Relaxed crystal structures

PrPt3Cu2 (P6/mmm), relaxed in r2SCAN:
{"group": "P6/mmm", "cell": {"a": 5.41, "c": 4.065}, "sites": [["Pr", "1a", 0, 0, 0], ["Pt", "3g", 0.5, 0, 0.5], ["Cu", "2c", "1/3", "2/3", 0]]}

TmPt2Cu (P4/mmm), relaxed in r2SCAN:
{"group": "P4/mmm", "cell": {"a": 4.086, "c": 3.863}, "sites": [["Tm", "1a", 0, 0, 0], ["Pt", "2e", 0, 0.5, 0.5], ["Cu", "1c", 0.5, 0.5, 0]]}

ScPtCu2 (P4/mmm), relaxed in r2SCAN:
{"group": "P4/mmm", "cell": {"a": 3.832, "c": 3.987}, "sites": [["Sc", "1a", 0, 0, 0], ["Pt", "1c", 0.5, 0.5, 0], ["Cu", "2e", 0, 0.5, 0.5]]}
